Relaxed point defects in Nd2CuInS5 (Pnma)

Each is one defect in a periodic cell, named by the atoms that it adds and removes. Nearby atoms may have rearranged, and its site needn't be the most stable one. Unless it was free, the lattice is the bulk crystal's, which may come from another functional.

One S vacancy (Cu12In12Nd24S59), relaxed in r2SCAN:
107
Lattice="11.5347 0 0 23.0694 11.6909 0 23.0694 0 16.7469" pbc="T T T"
Cu 10.575 0.973 0.044
Cu 24.067 10.738 0.013
Cu 10.607 4.898 0.053
Cu 22.139 8.756 0.06
S 7.084 0.977 0.575
S 18.583 4.87 0.611
S 18.584 8.786 0.616
S 10.4 2.939 1.254
S 21.956 6.822 1.3
S 33.467 10.708 1.267
Nd 4.274 0.977 1.459
Nd 15.749 4.875 1.628
Nd 27.287 8.784 1.613
S 13.667 2.85 1.934
S 25.195 6.832 1.899
S 25.216 10.798 1.989
In 19.548 2.942 2.279
In 19.574 6.822 2.302
In 31.062 10.709 2.286
Nd 11.681 0.988 2.963
Nd 23.358 4.852 3.027
Nd 23.364 8.774 3.007
S 28.722 6.835 3.247
S 17.153 2.873 3.26
S 28.659 10.778 3.279
S 8.772 0.973 3.792
S 20.314 4.863 3.811
S 31.848 8.785 3.818
S 26.132 4.789 4.492
S 26.062 8.745 4.604
S 23.041 2.897 5.112
S 22.964 6.826 5.106
S 34.524 10.739 5.104
In 14.175 2.248 5.246
Nd 17.731 1.003 5.406
Nd 17.595 4.863 5.368
Nd 29.126 8.771 5.355
In 25.346 6.662 6.08
In 36.802 10.564 6.263
S 19.497 2.939 6.491
S 30.98 6.815 6.471
S 30.993 10.719 6.487
Nd 21.61 0.99 6.796
Nd 21.606 4.869 6.783
Nd 33.063 8.764 6.782
S 16.179 2.907 7.026
S 39.251 10.766 7.014
S 27.731 6.83 7.067
S 12.861 0.879 7.766
S 24.351 4.97 7.819
S 35.853 8.738 7.81
Cu 16.351 0.992 8.294
Cu 27.836 4.855 8.263
Cu 39.43 8.807 8.285
Cu 18.212 2.928 8.373
Cu 29.805 6.805 8.411
Cu 41.346 10.734 8.421
S 21.833 2.919 8.975
S 33.296 6.849 9.011
S 44.845 10.71 9.006
S 18.457 0.985 9.646
S 29.993 4.862 9.636
S 41.495 8.774 9.629
Nd 24.656 2.931 9.844
Nd 36.147 6.818 9.992
Nd 36.144 10.721 10.004
S 26.75 4.874 10.247
S 38.268 8.778 10.236
S 26.745 0.976 10.252
In 20.828 0.97 10.679
In 32.353 4.885 10.681
In 32.343 8.769 10.676
Nd 28.58 2.928 11.351
Nd 40.117 6.822 11.35
Nd 40.112 10.721 11.356
S 23.215 0.991 11.625
S 34.741 4.863 11.623
S 34.725 8.771 11.656
S 31.607 2.926 12.19
S 31.585 6.828 12.205
S 43.128 10.716 12.203
S 25.841 2.94 12.914
S 37.368 6.822 12.924
S 48.906 10.711 12.921
S 28.973 0.98 13.482
S 28.979 4.88 13.478
S 40.506 8.768 13.479
Nd 34.366 2.928 13.73
Nd 34.357 6.821 13.751
Nd 45.889 10.723 13.75
In 26.58 0.988 14.397
In 38.133 4.88 14.435
In 38.128 8.758 14.439
S 32.512 0.981 14.838
S 32.51 4.878 14.856
S 44.044 8.768 14.865
Nd 30.407 2.931 15.116
Nd 41.932 6.824 15.132
Nd 53.475 10.718 15.115
S 24.226 0.973 15.474
S 35.763 4.864 15.484
S 47.296 8.792 15.493
S 39.105 2.946 16.12
S 39.102 6.827 16.143
S 50.637 10.705 16.117
Cu 35.577 2.912 16.716
Cu 47.118 6.826 16.69
